Relaxed structures from a DFT study of a free-standing (-101) film of 8 cation layers cut from monoclinic (P21/c) HfO2; with 1 × (O replaced by 2 F) on each face per 35 Å² cell

They can include metastable forms, forms that only their symmetry keeps from distorting, and reference structures, such as a clean host or a free molecule. Many lattices were held, and may come from another functional. Learned potentials proposed many of the starting structures, and made any amorphous part.

A film (4 F, 16 Hf and 30 O atoms), relaxed in r2SCAN+rVV10:
50
Lattice="5.1829 0 0 0 6.6928 0 0 0 32.1" pbc="T T F"
F 2.493 2.598 6.988
F 1.882 4.851 8.225
Hf 2.496 2.72 8.877
O 1.419 0.894 9.077
O 3.879 1.221 9.274
Hf 2.775 6.147 9.513
O 3.695 4.215 9.75
O 0.994 3.077 10.233
Hf 0.236 1.135 10.736
O 1.328 5.815 10.956
Hf 4.995 4.322 11.341
O 3.973 6.27 11.262
O 4.262 2.441 11.88
O 1.711 1.282 12.21
Hf 2.393 6.069 12.843
O 1.346 4.094 12.953
O 3.865 4.553 13.204
Hf 2.816 2.592 13.33
O 3.495 0.674 13.958
O 0.891 6.25 14.193
Hf 0.225 4.319 14.785
O 1.271 2.348 14.929
O 3.938 2.822 15.18
Hf 4.985 0.857 15.344
O 4.32 5.618 15.944
O 1.728 4.51 16.155
Hf 2.393 2.578 16.755
O 1.347 0.613 16.919
O 3.862 1.086 17.17
Hf 2.816 5.809 17.313
O 3.482 3.878 17.905
O 0.903 2.761 18.141
Hf 0.225 0.844 18.769
O 1.273 5.575 18.895
O 3.937 6.034 19.146
Hf 4.985 4.059 19.256
O 4.302 2.154 19.888
O 1.67 0.994 20.221
O 1.382 3.858 20.837
Hf 2.403 5.806 20.758
O 3.919 4.312 21.143
Hf 2.828 2.3 21.364
O 3.588 0.357 21.864
O 1.105 5.912 22.351
Hf 0.184 3.98 22.586
O 1.288 2.214 22.825
O 4.011 2.54 23.022
Hf 5.088 0.713 23.222
F 4.473 5.275 23.874
F 5.085 0.832 25.112
